Relaxed structures: I4/mmm Th2N2Te(102) on Pnma MoO3(100)

1 cell of Th2N2Te(102) on 4 of MoO3(100), with [010] along [001]; the film is strained by −4.5% and −4.8% in the plane and +3.9% along its normal. The learned potential PET-MAD placed the film on the substrate, for up to three pairs of terminations. DFT then relaxed up to 6 Å on each side of the interface, with the rest of the substrate held and the rest of the film rigid, and the same atoms of each slab alone.

The interface (24 Mo, 22 N, 72 O, 11 Te and 22 Th atoms), relaxed in r2SCAN+rVV10:
151
Lattice="0 3.9015 0 -14.7475 0 0 0 0 53.76" pbc="T T F"
O -13.828 0.112 6.676
O -10.141 0.112 6.676
O -6.455 0.112 6.676
O -2.768 0.112 6.676
Mo -13.828 0.282 8.332
Mo -10.141 0.282 8.332
Mo -6.454 0.282 8.332
Mo -2.768 0.282 8.332
O -13.829 2.015 8.549
O -10.143 2.015 8.549
O -6.456 2.015 8.549
O -2.769 2.015 8.549
O -11.986 3.886 8.873
O -8.299 3.886 8.873
O -4.612 3.886 8.873
O -0.925 3.886 8.873
O -13.83 0.001 10.71
O -10.143 0.001 10.71
O -6.456 0.001 10.71
O -2.769 0.001 10.71
O -11.987 1.88 11.01
O -8.3 1.88 11.01
O -4.614 1.88 11.01
O -0.927 1.88 11.01
Mo -11.983 3.609 11.238
Mo -8.297 3.609 11.238
Mo -4.61 3.609 11.238
Mo -0.923 3.609 11.238
O -11.982 3.767 12.903
O -8.296 3.767 12.903
O -4.609 3.767 12.903
O -0.922 3.767 12.903
O -13.826 1.817 13.498
O -10.139 1.817 13.498
O -6.452 1.817 13.498
O -2.765 1.817 13.498
Mo -13.826 1.651 15.164
Mo -10.139 1.651 15.164
Mo -6.452 1.651 15.164
Mo -2.765 1.651 15.164
O -13.826 3.819 15.386
O -10.139 3.819 15.386
O -6.452 3.819 15.386
O -2.765 3.819 15.386
O -11.982 1.95 15.694
O -8.296 1.95 15.694
O -4.609 1.95 15.694
O -0.922 1.95 15.694
O -13.826 1.951 17.515
O -10.139 1.951 17.515
O -6.452 1.951 17.515
O -2.765 1.951 17.515
O -11.982 0.082 17.823
O -8.296 0.082 17.823
O -4.609 0.082 17.823
O -0.922 0.082 17.823
Mo -11.982 2.25 18.045
Mo -8.296 2.25 18.045
Mo -4.609 2.25 18.045
Mo -0.922 2.25 18.045
O -11.982 2.085 19.711
O -8.296 2.085 19.711
O -4.609 2.085 19.711
O -0.922 2.085 19.711
O -13.826 0.134 20.306
O -10.139 0.134 20.306
O -6.452 0.134 20.306
O -2.765 0.134 20.306
Mo -13.809 0.292 21.97
Mo -10.169 0.295 21.967
Mo -6.468 0.324 21.963
Mo -2.735 0.316 21.964
O -13.819 2.028 22.199
O -10.157 2.031 22.197
O -2.74 2.048 22.17
O -6.465 2.054 22.156
O -11.987 0.031 22.535
O -8.32 0.032 22.526
O -4.598 0.03 22.479
O -0.902 0.023 22.538
O -6.423 3.878 24.185
O -2.784 3.892 24.26
O -13.851 0.004 24.427
O -10.129 3.897 24.434
O -8.257 1.913 24.628
O -4.598 1.86 24.579
O -0.971 1.923 24.696
Mo -4.606 3.592 24.694
O -11.992 1.943 24.8
Mo -8.304 3.682 24.791
Mo -0.914 3.688 24.87
Mo -11.992 0.112 25.027
O -4.744 3.814 26.398
O -8.069 3.866 26.479
O -0.992 3.859 26.569
O -11.988 0.002 26.708
Th -6.311 0.047 28.32
N -14.44 1.978 28.663
N -7.207 1.996 28.88
Te -3.518 1.975 28.967
Th -0.697 0.028 29.088
Th -12.508 1.983 29.909
N -13.569 0.032 30.495
N -6.176 0.044 30.619
Te -9.882 0.037 30.667
Th -7.23 1.995 31.207
Th -4.157 0.042 31.794
N -12.483 1.984 32.274
N -5.222 1.993 32.435
Te -1.451 1.988 32.408
Th -13.53 0.033 32.862
Th -10.525 1.986 33.581
N -4.114 0.039 34.15
N -11.57 0.031 34.202
Te -7.841 0.04 34.183
Th -5.141 2.002 34.76
Th -2.127 0.015 35.388
Te -14.177 1.991 35.986
N -10.449 1.989 35.952
N -3.158 1.982 36.004
Th -11.476 0.051 36.563
Th -8.462 1.966 37.191
N -9.494 0.031 37.807
Te -5.765 0.04 37.789
N -2.037 0.039 37.755
Th -3.064 2.002 38.366
Th -0.051 0.015 38.994
Te -12.1 1.991 39.592
N -8.373 1.989 39.558
N -1.082 1.982 39.61
Th -9.4 0.051 40.169
Th -6.386 1.966 40.796
N -14.709 0.039 41.361
N -7.418 0.031 41.413
Te -3.688 0.04 41.395
Th -1.033 1.984 41.945
Th -12.752 0.038 42.566
N -13.782 1.985 43.198
Te -10.078 1.987 43.191
N -6.308 1.98 43.158
Th -7.401 0.026 43.721
Th -4.342 1.982 44.487
N -12.745 0.036 44.938
Te -1.696 0.035 44.917
N -5.425 0.029 45.045
Th -13.82 1.983 45.48
Th -10.893 0.037 46.289
N -11.881 1.988 46.83
Te -8.152 1.983 46.768
N -4.542 1.982 46.874
Th -5.515 0.026 47.223

The strained slab of I4/mmm Th2N2Te(102) alone (22 N, 11 Te and 22 Th atoms), relaxed in r2SCAN+rVV10:
55
Lattice="0 3.9015 0 -14.7475 0 0 0 0 32" pbc="T T F"
Th -6.079 0.074 6.516
N -7.066 2.025 6.901
N -14.467 2.021 6.975
Te -3.46 2.024 7.025
Th -0.714 0.07 7.531
Th -12.532 2.02 8.296
N -6.155 0.074 8.717
N -13.613 0.07 8.846
Te -9.915 0.071 8.885
Th -7.247 2.025 9.269
Th -4.197 0.075 10.026
N -12.55 2.019 10.59
N -5.281 2.026 10.605
Te -1.502 2.022 10.561
Th -13.576 0.069 11.218
Th -10.541 2.02 11.821
N -11.606 0.064 12.425
Te -7.877 0.073 12.407
N -4.149 0.071 12.373
Th -5.177 2.035 12.984
Th -2.163 0.048 13.612
Te -14.212 2.024 14.21
N -10.485 2.022 14.176
N -3.194 2.015 14.228
Th -11.512 0.084 14.787
Th -8.498 1.998 15.415
N -9.53 0.064 16.031
Te -5.801 0.073 16.013
N -2.073 0.071 15.979
Th -3.1 2.035 16.59
Th -0.086 0.048 17.218
Te -12.136 2.024 17.816
N -8.409 2.022 17.782
N -1.118 2.015 17.834
Th -9.436 0.084 18.393
Th -6.422 1.998 19.02
N -14.744 0.071 19.585
N -7.454 0.064 19.637
Te -3.724 0.073 19.618
Th -1.069 2.017 20.169
Th -12.788 0.071 20.79
N -13.818 2.018 21.422
Te -10.114 2.02 21.415
N -6.344 2.013 21.382
Th -7.437 0.059 21.945
Th -4.378 2.015 22.71
Te -1.732 0.068 23.141
N -12.781 0.069 23.162
N -5.46 0.061 23.269
Th -13.856 2.015 23.704
Th -10.929 0.07 24.513
Te -8.188 2.016 24.992
N -11.916 2.021 25.054
N -4.578 2.014 25.098
Th -5.551 0.059 25.447
